Relaxed point defects in Sn2Ti2Ga2O9 (Pbam)

Each is one defect in a periodic cell, named by the atoms that it adds and removes. Nearby atoms may have rearranged, and its site needn't be the most stable one. Unless it was free, the lattice is the bulk crystal's, which may come from another functional.

One O vacancy (Ga8O35Sn8Ti8, charge +2), loosely relaxed in r2SCAN:
59
Lattice="8.0308 0 5.9165 -8.0308 0 5.9165 0 -8.2849 5.9165" pbc="T T T"
Ga 1.185 -1.365 2.919
O 2.984 -0.8 2.932
Ti -0.18 -4.06 4.225
O 1 -2.468 4.427
O -2.912 -1.638 4.448
Sn -2.687 -5.422 5.915
O -0.938 -3.589 5.915
Sn 2.542 -2.772 5.913
Sn -1.334 -1.264 5.918
Sn 6.656 -1.289 5.919
O 2.863 -0.68 5.914
O -5.212 -0.528 5.914
O 5.058 -1.671 7.348
O 3.018 -6.616 7.404
O -1.124 -5.725 7.401
O -6.923 -2.562 7.403
O 1.007 -2.473 7.404
O -2.916 -1.639 7.382
Ti -0.179 -4.061 7.604
O 0.095 -8.229 8.639
O -4.07 -4.129 8.681
O -2.918 -7.544 8.845
Ga -1.123 -6.919 8.845
O 1.043 -4.9 8.803
O 6.886 -3.357 8.788
Ga -5.191 -5.514 8.853
Ga 2.838 -5.513 8.889
O -6.984 -4.895 8.945
Ga -2.965 -2.744 8.896
Ga 5.065 -2.744 8.851
Ga 1.186 -1.364 8.907
O 2.986 -0.802 8.898
O -1.144 -3.354 8.956
O 3.951 -4.122 9.063
Ti -3.969 -8.278 10.326
Ti 4.02 -8.277 10.336
O 2.888 -6.706 10.335
O -5.013 -6.616 10.339
O -1.031 -5.808 10.347
O 6.905 -5.724 10.343
O 1.102 -2.559 10.343
Ti 0.068 -4.176 10.414
O -2.972 -1.668 10.398
O -2.863 -7.681 11.83
O 5.115 -7.658 11.831
Sn 1.339 -7.086 11.827
Sn -6.528 -7.02 11.827
Sn -2.611 -5.45 11.831
O 1.191 -4.806 11.829
O -1.073 -3.538 11.832
Sn 2.718 -2.837 11.829
Ti 0.068 -4.177 13.246
Ti -3.973 -8.279 13.334
Ti 4.016 -8.279 13.323
O 2.886 -6.707 13.324
O -1.023 -5.811 13.313
O -2.916 -7.544 14.814
Ga -1.123 -6.919 14.817
O 0.106 -8.221 15.016

One O vacancy (Ga8O35Sn8Ti8, charge +1, atomic moments summing to 0.9 μB), loosely relaxed in r2SCAN:
59
Lattice="8.0308 0 5.9165 -8.0308 0 5.9165 0 -8.2849 5.9165" pbc="T T T"
Ga 1.186 -1.358 2.896
O 2.984 -0.802 2.926
Ti -0.162 -4.06 4.199
O 0.998 -2.444 4.409
O -2.904 -1.63 4.453
Sn -2.663 -5.404 5.914
O -0.92 -3.589 5.915
Sn 2.509 -2.754 5.911
Sn -1.314 -1.289 5.919
Sn 6.647 -1.336 5.919
O 2.868 -0.685 5.914
O -5.211 -0.522 5.914
O 5.028 -1.687 7.346
O 3.029 -6.615 7.406
O -1.117 -5.726 7.401
O -6.926 -2.546 7.383
O 1.007 -2.451 7.42
O -2.909 -1.629 7.378
Ti -0.163 -4.06 7.629
O 0.104 -8.211 8.614
O -4.064 -4.133 8.666
O -2.912 -7.553 8.844
Ga -1.126 -6.911 8.849
O 1.065 -4.917 8.796
O 6.868 -3.34 8.788
Ga -5.192 -5.52 8.852
Ga 2.835 -5.519 8.889
O -6.959 -4.912 8.949
Ga -2.961 -2.741 8.888
Ga 5.069 -2.742 8.86
Ga 1.19 -1.359 8.93
O 2.988 -0.804 8.904
O -1.16 -3.335 8.956
O 3.957 -4.128 9.08
Ti -3.969 -8.28 10.335
Ti 4.016 -8.278 10.339
O 2.889 -6.716 10.332
O -5 -6.616 10.336
O 6.914 -5.727 10.344
O -1.043 -5.822 10.36
Ti 0.052 -4.17 10.419
O 1.102 -2.545 10.36
O -3.003 -1.684 10.4
O -2.864 -7.683 11.83
O 5.101 -7.653 11.83
Sn -6.513 -7.027 11.825
Sn 1.32 -7.036 11.827
Sn -2.616 -5.44 11.833
O 1.247 -4.831 11.828
O -1.133 -3.519 11.83
Sn 2.701 -2.892 11.829
Ti 0.052 -4.17 13.245
Ti -3.975 -8.28 13.324
Ti 4.013 -8.28 13.32
O 2.889 -6.716 13.325
O -1.037 -5.826 13.301
O -2.911 -7.553 14.815
Ga -1.125 -6.914 14.814
O 0.118 -8.203 15.043

One Ga vacancy (Ga7O36Sn8Ti8, charge -3), loosely relaxed in r2SCAN:
59
Lattice="8.0308 0 5.9165 -8.0308 0 5.9165 0 -8.2849 5.9165" pbc="T T T"
O -0.054 -0.128 2.826
Ga 1.177 -1.438 2.915
O 2.933 -0.774 2.924
O 1.157 -2.51 4.445
O -2.89 -1.63 4.405
Ti 0.02 -4.143 4.452
Sn -2.649 -5.401 5.91
O 1.147 -4.76 5.919
O -1.126 -3.521 5.867
Sn 2.643 -2.792 5.929
O -5.133 -0.675 5.873
Sn -1.375 -1.323 5.96
O 2.891 -0.661 5.98
O 3.097 -6.661 7.258
O -1.087 -5.801 7.367
O -6.871 -2.571 7.363
O 1.046 -2.458 7.376
O -2.92 -1.694 7.383
O 5.229 -1.507 7.38
Ti 0.057 -4.172 7.485
O 4.409 -4.166 8.444
Ga -1.133 -6.972 8.827
Ga 5.324 -2.683 8.82
O -2.942 -7.473 8.872
Ga -5.201 -5.518 8.879
O -6.986 -4.963 8.888
O 0.993 -4.821 8.855
O -4.111 -4.101 8.862
O -1.143 -3.425 8.891
O 7.113 -3.248 8.902
Ga -2.904 -2.765 8.897
Ga 1.203 -1.379 8.895
O 2.992 -0.801 8.852
Ti 3.909 -8.149 10.319
O -5.117 -6.679 10.333
O -0.894 -5.922 10.314
Ti -0.085 -4.296 10.324
Ti -3.951 -8.249 10.379
O 2.815 -6.768 10.438
O 6.947 -5.767 10.374
O 1.046 -2.505 10.353
O -3.006 -1.686 10.392
Sn 2.623 -2.886 11.732
Sn -1.367 -1.304 11.691
O -2.871 -7.749 11.828
O 5.113 -7.609 11.803
Sn -6.599 -6.976 11.888
Sn 1.314 -7.002 11.871
O 1.085 -4.804 11.857
O -1.159 -3.502 11.882
Sn -3.24 -5.117 12.578
Ti -4.028 -8.261 13.301
Ti 4.038 -8.267 13.306
O 2.94 -6.638 13.319
Ti -0.044 -4.163 13.293
O -1.169 -5.715 13.42
O 0.048 -8.263 14.79
O -2.915 -7.565 14.803
Ga -1.15 -6.919 14.827

One Ga vacancy (Ga7O36Sn8Ti8, charge -2, atomic moments summing to 0.8 μB), loosely relaxed in r2SCAN:
59
Lattice="8.0308 0 5.9165 -8.0308 0 5.9165 0 -8.2849 5.9165" pbc="T T T"
O 2.93 -0.815 2.903
Ga 1.15 -1.384 3.005
O -0.027 -0.016 3.125
O -2.955 -1.678 4.391
Ti 0.07 -4.123 4.479
O 1.18 -2.554 4.47
Sn -2.622 -5.422 5.861
O -1.097 -3.559 5.913
Sn -1.408 -1.348 5.93
O -5.144 -0.679 5.881
O 1.205 -4.747 5.963
O 2.993 -0.827 6.069
Sn 2.772 -2.928 6.195
O 3.062 -6.688 7.267
O -1.128 -5.803 7.4
O -7.018 -2.48 7.404
O 1.154 -2.548 7.444
O -2.929 -1.693 7.363
O 5.487 -1.279 7.432
Ti 0.016 -4.199 7.498
O 4.084 -3.649 7.748
Ga 5.255 -2.605 8.703
O -6.985 -4.928 8.847
O -3.995 -4.206 8.758
O 3.022 -0.804 8.839
O -2.978 -7.42 8.94
Ga -1.171 -6.909 8.926
Ga -5.201 -5.528 8.871
O 0.918 -4.949 8.902
O 6.962 -3.36 8.95
O -1.076 -3.343 8.879
Ga -2.894 -2.777 8.866
Ga 1.226 -1.374 8.903
Ti 3.88 -8.262 10.345
O -5.166 -6.693 10.329
Ti -0.003 -4.238 10.332
Ti -4.004 -8.282 10.376
O -1.119 -5.77 10.402
O 7.024 -5.814 10.385
O 1.102 -2.53 10.362
O -3.055 -1.798 10.432
O 2.752 -6.912 10.486
Sn -1.344 -1.272 11.607
O -2.873 -7.707 11.817
O 5.104 -7.6 11.761
Sn -6.617 -6.984 11.912
Sn 1.276 -7.026 11.936
O 1.051 -4.809 11.892
O -1.194 -3.507 11.889
Sn 2.626 -2.841 11.862
Sn -2.814 -5.307 11.984
Ti -4.038 -8.203 13.34
Ti 4.101 -8.218 13.315
O 2.945 -6.652 13.305
Ti -0.064 -4.111 13.333
O -1.242 -5.723 13.395
O 0.083 -8.257 14.71
Ga -1.159 -6.943 14.823
O -2.918 -7.611 14.861

One Ti vacancy (Ga8O36Sn8Ti7, charge -4), loosely relaxed in r2SCAN:
59
Lattice="8.0308 0 5.9165 -8.0308 0 5.9165 0 -8.2849 5.9165" pbc="T T T"
Ga 1.09 -1.369 2.986
O -0.151 -0.063 3.007
O 2.805 -0.752 3.052
Ti 4.019 0.001 4.129
Ti -4.014 0 4.446
Ti 0.003 -4.142 4.464
O 1.061 -2.507 4.466
O -2.9 -1.624 4.454
O -5.248 -0.667 5.655
Sn 6.643 -1.246 5.828
Sn -2.645 -5.504 5.893
O 1.125 -4.742 5.907
O -1.12 -3.544 5.909
Sn 2.652 -2.782 5.892
O 2.884 -0.608 5.893
Sn -5.172 -2.709 6.068
Sn -1.64 -1.219 6.18
O 3.174 -6.251 7.267
O -3.187 -2.051 7.268
Ti 4.017 0 7.335
O -1.081 -5.779 7.395
Ti 0.001 -4.139 7.389
O -6.93 -2.512 7.433
O 1.095 -2.51 7.397
O 5.151 -1.634 7.359
O -2.994 -7.455 8.766
O -1.082 -3.368 8.846
O 3.002 -0.832 8.771
Ga -1.222 -6.894 8.892
Ga -5.229 -5.575 8.874
Ga 2.906 -5.431 8.865
O -6.981 -4.93 8.873
O 1.084 -4.912 8.855
O 6.985 -3.352 8.874
Ga -2.906 -2.86 8.871
Ga 5.229 -2.712 8.877
Ga 1.227 -1.385 8.887
O -4.057 -4.235 9.133
O 4.062 -4.06 9.116
O 2.958 -6.603 10.323
O -1.082 -5.728 10.312
O 1.064 -2.539 10.311
O -2.948 -1.684 10.325
O -5.132 -6.669 10.363
O 6.97 -5.778 10.38
Ti 0.004 -4.14 10.369
O -2.773 -7.618 11.566
Sn 1.392 -7.043 11.739
O 5.15 -7.678 11.805
O 1.085 -4.819 11.84
O -1.084 -3.461 11.845
Sn -2.846 -5.574 11.973
Sn -6.399 -7.064 12.085
O 2.884 -6.65 13.273
O -1.095 -5.77 13.346
Ti 0.001 -4.141 13.281
O 0.175 -8.202 14.8
Ga -1.084 -6.914 14.815
O -2.795 -7.543 14.878

One Ti vacancy (Ga8O36Sn8Ti7, charge -3, atomic moments summing to 0.8 μB), loosely relaxed in r2SCAN:
59
Lattice="8.0308 0 5.9165 -8.0308 0 5.9165 0 -8.2849 5.9165" pbc="T T T"
Ga 1.067 -1.346 3.021
O 2.786 -0.721 3.016
O -0.194 -0.06 3.095
Ti 4.018 -0.01 4.109
Ti -4.021 -0.027 4.414
Ti 0.014 -4.158 4.478
O 1.098 -2.535 4.465
O -2.912 -1.63 4.463
O -5.253 -0.655 5.652
Sn 6.633 -1.234 5.825
Sn -2.634 -5.516 5.908
O 1.13 -4.76 5.917
O -1.104 -3.554 5.923
Sn 2.682 -2.801 5.899
O 2.88 -0.634 5.878
Sn -5.151 -2.68 6.125
Sn -1.631 -1.238 6.189
O 3.326 -6.141 7.203
O -3.198 -2.045 7.271
Ti 4.01 0 7.314
O -1.079 -5.798 7.417
Ti 0.009 -4.168 7.394
O -6.957 -2.483 7.443
O 1.135 -2.547 7.406
O 5.159 -1.615 7.361
O -3.018 -7.463 8.769
O -7.002 -4.948 8.844
O -1.078 -3.381 8.839
O 2.997 -0.826 8.774
Ga -1.256 -6.882 8.937
Ga -5.245 -5.586 8.858
Ga 2.928 -5.4 8.863
O 1.079 -4.95 8.896
O 6.991 -3.354 8.899
Ga -2.904 -2.878 8.867
Ga 5.251 -2.696 8.874
Ga 1.219 -1.388 8.874
O -4.044 -4.265 9.029
O 4.053 -4.013 8.99
O 2.978 -6.591 10.297
O 1.014 -2.525 10.317
O -2.959 -1.698 10.316
O -5.122 -6.652 10.369
O 6.985 -5.795 10.389
O -1.209 -5.695 10.373
Ti -0.002 -4.104 10.374
O -2.783 -7.644 11.577
Sn 1.401 -7.03 11.716
O 5.145 -7.676 11.791
O 1.065 -4.804 11.852
O -1.124 -3.473 11.86
Sn -2.777 -5.668 11.999
Sn -6.313 -7.051 12.104
O 2.877 -6.662 13.255
O -1.176 -5.755 13.346
Ti 0.007 -4.094 13.296
O 0.192 -8.187 14.796
O -2.794 -7.566 14.849
Ga -1.088 -6.922 14.823

One Sn vacancy (Ga8O36Sn7Ti8, charge -2), loosely relaxed in r2SCAN:
59
Lattice="8.0308 0 5.9165 -8.0308 0 5.9165 0 -8.2849 5.9165" pbc="T T T"
O 2.91 -0.735 2.944
Ga 1.144 -1.405 2.953
O -0.012 -0.036 3.066
O 1.125 -2.557 4.418
O -2.93 -1.577 4.449
Ti 0.078 -4.233 4.469
Sn -2.616 -5.43 5.915
O 1.144 -4.751 5.915
O -1.104 -3.561 5.917
Sn 2.671 -2.85 5.915
Sn -1.411 -1.283 5.92
Sn 6.654 -1.297 5.919
O -5.184 -0.599 5.915
O 2.876 -0.646 5.916
O -1.077 -5.811 7.392
Ti 0.076 -4.233 7.362
O 1.134 -2.562 7.416
O -6.976 -2.523 7.39
O 5.08 -1.677 7.376
O -2.936 -1.579 7.384
O 3.249 -6.498 7.461
O -4.076 -4.02 8.71
O -2.909 -7.581 8.787
Ga -5.151 -5.459 8.817
O -6.962 -4.956 8.839
Ga -2.824 -2.727 8.83
O -0.013 -0.04 8.762
Ga -1.155 -6.939 8.871
Ga 2.88 -5.458 8.93
O 1.068 -4.955 8.913
O -1.063 -3.382 8.851
O 6.967 -3.384 8.895
Ga 5.207 -2.726 8.919
Ga 1.146 -1.407 8.878
O 2.911 -0.735 8.892
O 3.955 -4.02 9.033
Ti 4.025 -8.284 10.328
O -4.774 -6.495 10.287
O -1.156 -5.772 10.332
Ti -0.072 -4.171 10.34
Ti -4.132 -8.204 10.38
O 2.928 -6.652 10.371
O 6.951 -5.812 10.356
O 1.05 -2.52 10.361
O -2.947 -1.675 10.372
O -2.898 -7.652 11.833
O 5.126 -7.676 11.832
Sn 1.355 -7.014 11.827
Sn -2.852 -5.495 11.831
O 1.069 -4.793 11.831
O -1.139 -3.502 11.833
Sn 2.628 -2.834 11.834
Ti 4.023 -8.284 13.335
Ti -4.135 -8.204 13.283
O 2.924 -6.654 13.292
O -1.146 -5.778 13.332
Ti -0.072 -4.173 13.323
Ga -1.154 -6.942 14.795
O -2.908 -7.582 14.875

One interstitial O atom (Ga8O37Sn8Ti8, charge -2), loosely relaxed in r2SCAN:
61
Lattice="8.0308 0 5.9165 -8.0308 0 5.9165 0 -8.2849 5.9165" pbc="T T T"
Ga 1.161 -1.362 2.924
O 2.959 -0.751 2.921
Ti 0.004 -4.158 4.387
O 1.089 -2.499 4.404
O -3.039 -1.646 4.396
Ti -4.11 0.001 4.378
Sn -1.394 -1.3 5.795
O 1.12 -4.741 5.89
O -1.133 -3.529 5.873
Sn 2.642 -2.802 5.934
O -5.162 -0.611 5.894
O 2.84 -0.579 5.855
O -2.91 -1.657 7.341
O 3.001 -6.636 7.361
O -1.106 -5.77 7.358
Ti -0.015 -4.104 7.379
O -6.929 -2.499 7.37
O 1.032 -2.48 7.412
O 4.852 -1.655 7.397
Ti 3.975 -0.016 7.372
O -2.98 -7.52 8.842
Ga -1.184 -6.906 8.842
Ga -5.201 -5.51 8.811
Ga 2.859 -5.508 8.839
O 1.063 -4.956 8.821
O -6.976 -4.893 8.829
O 4.028 -4.155 8.779
O -4.022 -4.141 8.836
O -1.073 -3.368 8.842
Ga 5.152 -2.764 8.833
Ga 0.945 -1.162 8.846
O -0.003 -8.269 8.85
O 6.953 -3.304 8.861
Ga -2.854 -2.763 8.861
O 2.818 -0.67 8.888
O -0.363 -0.296 9.948
Ti 4.033 -8.251 10.297
O -5.145 -6.612 10.335
O 3.154 -6.608 10.28
O -1.126 -5.76 10.307
O 6.987 -5.787 10.265
Ti 0.035 -4.135 10.336
O 1.114 -2.55 10.271
O -2.921 -1.639 10.341
Sn 5.382 -5.466 11.747
Sn -1.234 -1.13 11.713
O -2.894 -7.662 11.781
O 5.17 -7.688 11.817
Sn -2.661 -5.413 11.796
O 1.098 -4.754 11.828
O -1.125 -3.511 11.766
Sn 2.628 -2.849 11.802
Sn 1.214 -7.136 11.874
Sn -6.667 -6.969 11.881
O 2.898 -6.63 13.248
Ti -3.949 -8.27 13.293
O -1.14 -5.712 13.323
Ti -0.062 -4.132 13.263
O 0.334 -7.974 13.642
O -2.844 -7.593 14.703
Ga -0.969 -7.103 14.746

One interstitial O atom (Ga8O37Sn8Ti8, charge -1, atomic moments summing to 0.8 μB), loosely relaxed in r2SCAN:
61
Lattice="8.0308 0 5.9165 -8.0308 0 5.9165 0 -8.2849 5.9165" pbc="T T T"
Ga 1.161 -1.378 2.908
O 2.961 -0.769 2.913
Ti 0.012 -4.175 4.382
O 1.089 -2.511 4.396
O -3.013 -1.642 4.405
Sn -1.379 -1.298 5.787
O 1.12 -4.738 5.901
O -1.144 -3.531 5.859
Sn 2.601 -2.789 5.942
O -5.161 -0.618 5.901
O 2.803 -0.529 5.892
O 2.968 -6.638 7.371
O -1.118 -5.782 7.356
Ti -0.047 -4.108 7.376
O -6.954 -2.512 7.351
O 0.968 -2.452 7.398
O 4.924 -1.662 7.4
O -2.881 -1.622 7.36
Ti 4.049 -0.04 7.39
Ga -1.165 -6.915 8.848
Ga -5.189 -5.487 8.837
O -6.973 -4.89 8.813
O 1.047 -4.939 8.801
Ga 0.977 -1.162 8.803
O 0.027 -8.266 8.885
O -2.965 -7.526 8.856
Ga 2.833 -5.519 8.856
O 3.989 -4.155 8.861
O -4.032 -4.114 8.854
O -1.097 -3.41 8.866
O 6.943 -3.334 8.87
Ga -2.861 -2.751 8.859
Ga 5.139 -2.786 8.855
O 2.847 -0.69 8.868
O -0.474 -0.41 9.742
Ti -4.108 -8.283 10.312
Ti 4.015 -8.278 10.294
O -5.151 -6.624 10.33
O 2.963 -6.649 10.326
O -1.07 -5.814 10.342
O 7.029 -5.827 10.264
Ti 0.041 -4.138 10.314
O 1.121 -2.564 10.282
O -2.971 -1.644 10.355
Sn -1.221 -1.153 11.635
Sn 5.398 -5.478 11.731
O -2.908 -7.651 11.784
O 5.166 -7.701 11.795
Sn -2.659 -5.413 11.757
O 1.09 -4.845 11.837
O -1.105 -3.508 11.756
Sn 2.64 -2.847 11.81
Sn -6.669 -6.955 11.879
Sn 1.418 -6.995 11.961
O 3.005 -6.57 13.249
Ti -3.958 -8.264 13.288
O -1.192 -5.696 13.318
Ti -0.091 -4.133 13.278
O 0.463 -7.809 13.63
O -2.909 -7.532 14.744
Ga -0.992 -7.083 14.709

One interstitial Ga atom (Ga9O36Sn8Ti8, charge +3), loosely relaxed in r2SCAN:
61
Lattice="8.0308 0 5.9165 -8.0308 0 5.9165 0 -8.2849 5.9165" pbc="T T T"
Ga 1.136 -1.365 2.975
O 2.954 -0.787 2.971
Ti 0.024 -4.177 4.428
Ti 4.069 -0.063 4.417
Ti -3.986 -0.043 4.435
O 0.962 -2.461 4.49
O -2.9 -1.648 4.463
Sn -2.678 -5.452 5.919
O 1.127 -4.763 5.947
O -5.101 -0.602 5.922
O 2.827 -0.538 5.943
O -1.149 -3.55 5.954
Sn 2.515 -2.735 5.983
Sn -1.391 -1.524 5.978
Sn 6.717 -1.303 5.952
O 2.919 -6.646 7.409
O -1.087 -5.804 7.375
O -7.042 -2.51 7.423
O 0.999 -2.491 7.43
O -2.944 -1.675 7.412
O 5.094 -1.637 7.421
Ti 4.094 -0.034 7.433
Ti 0.009 -4.214 7.454
O 3.806 -3.99 8.748
Ga -1.156 -6.925 8.831
O -0.049 -0.069 8.828
O -2.945 -7.527 8.881
Ga -5.204 -5.505 8.864
Ga 2.838 -5.487 8.877
O 1.016 -4.962 8.924
O -6.949 -4.872 8.905
O 6.889 -3.488 8.891
O -1.097 -3.444 8.913
Ga -2.849 -2.776 8.897
Ga 5.14 -2.81 8.891
Ga 1.165 -1.38 8.923
O 2.94 -0.722 8.925
O 0.043 -8.235 9.059
O -3.87 -4.279 9.279
O 3.014 -6.604 10.357
O -4.979 -6.528 10.43
O -1.186 -5.88 10.417
O 6.96 -5.798 10.422
Ti -0.022 -4.116 10.381
O 1.047 -2.526 10.397
O -2.93 -1.657 10.392
Sn -3.365 -5.08 11.407
Sn -6.673 -6.999 11.829
Sn 1.626 -6.923 11.816
O -1.172 -3.533 11.843
O 5.146 -7.69 11.851
O -2.877 -7.569 11.856
Ga -0.962 -7.11 11.864
O 1.087 -4.783 11.857
Sn 2.593 -2.844 11.905
Ti -4.029 -8.238 13.344
O 2.991 -6.59 13.309
O -1.002 -5.935 13.347
Ti -0.108 -4.161 13.315
O -2.951 -7.533 14.821
Ga -1.153 -6.959 14.918

One interstitial Ga atom (Ga9O36Sn8Ti8, charge +1), loosely relaxed in r2SCAN:
61
Lattice="8.0308 0 5.9165 -8.0308 0 5.9165 0 -8.2849 5.9165" pbc="T T T"
Ga 1.144 -1.406 2.955
O 2.934 -0.777 2.975
O -2.917 -1.662 4.436
Ti -0.004 -4.165 4.456
O 1.05 -2.495 4.464
Ti 4.033 -0.022 4.452
Sn -2.676 -5.463 5.929
O 1.127 -4.724 5.935
O -1.152 -3.519 5.936
Sn 2.573 -2.827 5.942
Sn -1.357 -1.305 5.949
Sn 6.703 -1.287 5.918
O 2.898 -0.656 5.889
O -5.153 -0.635 5.923
Sn -5.286 -3.052 6.114
O 3.07 -6.587 7.417
O -1.11 -5.767 7.403
Ti -0.075 -4.133 7.421
O -6.955 -2.585 7.423
O 1.084 -2.488 7.422
O -2.949 -1.71 7.438
O 5.045 -1.704 7.382
Ti -4.041 -0.191 7.381
Ti 4.011 -0.044 7.437
O -4.39 -3.962 8.215
O 4.267 -4.445 8.714
O 0.055 -8.263 8.816
O -2.926 -7.556 8.848
Ga -5.236 -5.505 8.77
Ga -1.142 -6.93 8.87
O -7.022 -4.967 8.92
O 1.063 -4.922 8.879
O -1.055 -3.356 8.866
O 6.96 -3.375 8.887
Ga -2.953 -2.941 8.927
Ga 5.183 -2.795 8.877
Ga 1.212 -1.429 8.949
O 2.974 -0.79 8.919
Ga 2.766 -5.564 8.964
O 0.086 -0.052 9.252
O -4.95 -6.515 10.339
O -1.106 -5.763 10.31
O -2.881 -1.554 10.276
Ti -3.95 -8.281 10.392
O 2.914 -6.667 10.41
O 6.959 -5.79 10.442
Ti 0.057 -4.144 10.369
O 1.071 -2.584 10.392
Sn -2.935 -4.759 10.951
O 5.142 -7.684 11.845
Sn 1.319 -7.067 11.83
Sn -6.596 -6.946 11.804
O -1.181 -3.562 11.836
O -2.905 -7.735 11.883
O 1.115 -4.817 11.886
O 2.869 -6.745 13.308
Ga -3.036 -5.782 13.271
Ti -0.055 -4.187 13.346
O -1.093 -5.838 13.494
O -2.924 -7.392 14.705
Ga -1.06 -7.004 14.946

One interstitial Ga atom (Ga9O36Sn8Ti8, charge +2, atomic moments summing to 0.9 μB), loosely relaxed in r2SCAN:
61
Lattice="8.0308 0 5.9165 -8.0308 0 5.9165 0 -8.2849 5.9165" pbc="T T T"
Ga 1.126 -1.367 2.977
O 2.924 -0.815 2.994
Ti 0.02 -4.187 4.434
Ti 4.063 -0.063 4.353
O 0.941 -2.454 4.497
O -2.894 -1.654 4.477
Ti -3.972 -0.032 4.487
Sn -2.685 -5.503 5.918
O 1.125 -4.763 5.946
Sn 6.683 -1.277 5.943
O -5.175 -0.636 5.908
O 2.809 -0.527 5.948
O -1.146 -3.557 5.954
Sn 2.51 -2.693 5.966
Sn -1.368 -1.525 5.975
O 2.928 -6.63 7.391
O -1.08 -5.808 7.37
Ti 0.013 -4.216 7.448
O -7.05 -2.511 7.425
O 0.997 -2.489 7.426
O -2.937 -1.684 7.404
O 5.102 -1.65 7.424
Ti 4.088 -0.044 7.481
Ga -1.164 -6.917 8.832
O 3.818 -3.999 8.769
O -0.029 -0.061 8.839
O -2.942 -7.5 8.86
Ga -5.205 -5.506 8.869
Ga 2.838 -5.49 8.867
O 1.02 -4.961 8.917
O -6.943 -4.866 8.909
O 6.885 -3.492 8.895
O -1.096 -3.445 8.908
Ga -2.847 -2.781 8.892
Ga 5.141 -2.806 8.902
Ga 1.178 -1.381 8.924
O 2.937 -0.736 8.901
O 0.025 -8.239 9.055
O -3.87 -4.282 9.277
O 3.003 -6.602 10.349
O -4.978 -6.518 10.443
O -1.173 -5.864 10.407
O 6.971 -5.805 10.429
Ti -0.022 -4.117 10.384
O 1.054 -2.536 10.388
O -2.928 -1.67 10.386
Sn -3.391 -5.078 11.421
O -2.823 -7.541 11.841
Sn -6.671 -7.023 11.843
Sn 1.633 -6.946 11.814
O -1.167 -3.527 11.843
O 5.129 -7.708 11.852
Ga -0.946 -7.085 11.862
O 1.079 -4.79 11.856
Sn 2.597 -2.819 11.906
Ti -4.012 -8.246 13.317
O 2.983 -6.584 13.312
Ti -0.104 -4.152 13.311
O -0.991 -5.924 13.353
O -2.926 -7.507 14.848
Ga -1.142 -6.956 14.915

One interstitial Ti atom (Ga8O36Sn8Ti9, charge +4), loosely relaxed in r2SCAN:
61
Lattice="8.0308 0 5.9165 -8.0308 0 5.9165 0 -8.2849 5.9165" pbc="T T T"
Ga 1.123 -1.501 2.965
O 2.799 -0.586 2.957
Ti 0.026 -4.212 4.422
Ti -3.975 -0.069 4.44
O 1.067 -2.502 4.495
O -2.774 -1.592 4.46
Ti 4.086 -0.087 4.474
Sn 2.771 -2.919 5.739
O 1.105 -4.845 5.896
O -1.111 -3.539 5.941
O -5.074 -0.712 5.887
Sn -1.308 -1.312 5.978
O 2.931 -0.723 5.954
Sn -5.205 -2.946 6.153
Ti -0.099 -4.264 7.324
O 2.871 -6.742 7.352
O -1.106 -5.817 7.386
O -6.928 -2.519 7.364
O -2.971 -1.71 7.4
O 5.234 -1.61 7.37
Ti -3.928 -0.075 7.364
Ti 4.039 -0.066 7.405
O 1.404 -2.77 7.575
O -4.138 -4.047 8.672
O 0.306 -8.018 8.881
O -2.925 -7.567 8.867
Ga -1.239 -6.909 8.881
Ti 1.935 -6.91 8.881
Ga -5.12 -5.546 8.869
O 1.116 -5.143 8.884
O -6.933 -4.955 8.89
O 4.159 -4.059 8.888
Ga 2.433 -3.752 8.893
O -0.984 -3.384 8.879
O 7.083 -3.323 8.878
Ga -2.792 -2.868 8.868
Ga 5.346 -2.684 8.877
Ga 1.18 -1.346 8.883
O 3.023 -0.862 8.888
O 1.381 -2.762 10.177
O -5.009 -6.673 10.341
O 6.937 -5.787 10.332
O -2.995 -1.737 10.345
O 2.882 -6.751 10.398
O -1.111 -5.803 10.366
Ti -0.083 -4.253 10.444
Sn -6.693 -7.072 11.562
Sn 5.286 -5.467 11.71
O 5.156 -7.688 11.791
O -1.098 -3.532 11.827
Sn -1.333 -1.316 11.776
O -2.856 -7.674 11.882
O 1.115 -4.846 11.869
Sn -2.73 -5.457 11.958
Sn 1.289 -7.099 12.116
O 2.972 -6.715 13.335
O -1.087 -5.782 13.338
Ti 0.043 -4.207 13.341
O 0.201 -8.15 14.695
O -2.91 -7.637 14.8
Ga -1.178 -6.946 14.792

One interstitial Sn atom (Ga8O36Sn9Ti8, charge +4), relaxed in r2SCAN:
61
Lattice="8.0308 0 5.9165 -8.0308 0 5.9165 0 -8.2849 5.9165" pbc="T T T"
Ga 1.186 -1.378 2.932
O 2.945 -0.72 2.967
Ti -0.05 -4.253 4.418
O 1.001 -2.433 4.441
O -3.066 -1.736 4.415
Ti -4.092 -0.057 4.436
Sn -2.705 -5.452 5.932
O 1.118 -4.871 5.915
O -1.116 -3.58 5.92
Sn 2.434 -2.504 5.903
Sn 6.58 -1.453 5.886
Sn -1.411 -1.393 5.857
O -5.2 -0.641 5.936
O 2.9 -0.574 5.909
Sn 0.862 -7.459 6.199
O 2.864 -6.588 7.325
O -1.067 -5.837 7.364
Ti -0.04 -4.203 7.417
O -6.893 -2.545 7.389
O 1.026 -2.456 7.388
O -2.989 -1.712 7.402
O 5.004 -1.701 7.358
Ti -4.009 -0.1 7.409
O 0.199 -8.187 8.382
O 3.993 -4.233 8.464
Ga -1.124 -6.997 8.829
Ga -5.161 -5.527 8.798
O 1.086 -4.92 8.849
O 6.955 -3.428 8.849
Ga 5.139 -2.859 8.824
O -2.888 -7.61 8.909
Ga 2.849 -5.562 8.93
O -6.939 -4.908 8.897
O -1.068 -3.454 8.897
Ga -2.858 -2.838 8.913
Ga 1.142 -1.369 8.904
O 2.898 -0.676 8.861
O -4.045 -4.169 9.232
O -0.087 -0.125 9.28
Ti 4.09 -8.248 10.316
O -0.875 -5.966 10.34
Ti 0.126 -4.134 10.327
O -5.037 -6.553 10.384
O 2.997 -6.634 10.399
O 6.898 -5.794 10.353
O 1.155 -2.567 10.353
O -2.989 -1.667 10.36
O -2.893 -7.73 11.829
O 5.193 -7.694 11.831
Sn -2.16 -5.721 11.843
Sn -4.753 -5.093 11.835
O 1.188 -4.771 11.839
O -1.153 -3.716 11.826
Sn 2.755 -2.905 11.83
Sn 1.393 -6.99 11.856
O 3.029 -6.625 13.265
O -0.873 -5.949 13.344
Ti 0.102 -4.113 13.349
Ti 4.103 -8.273 13.354
O -2.95 -7.527 14.738
Ga -1.134 -7.008 14.847
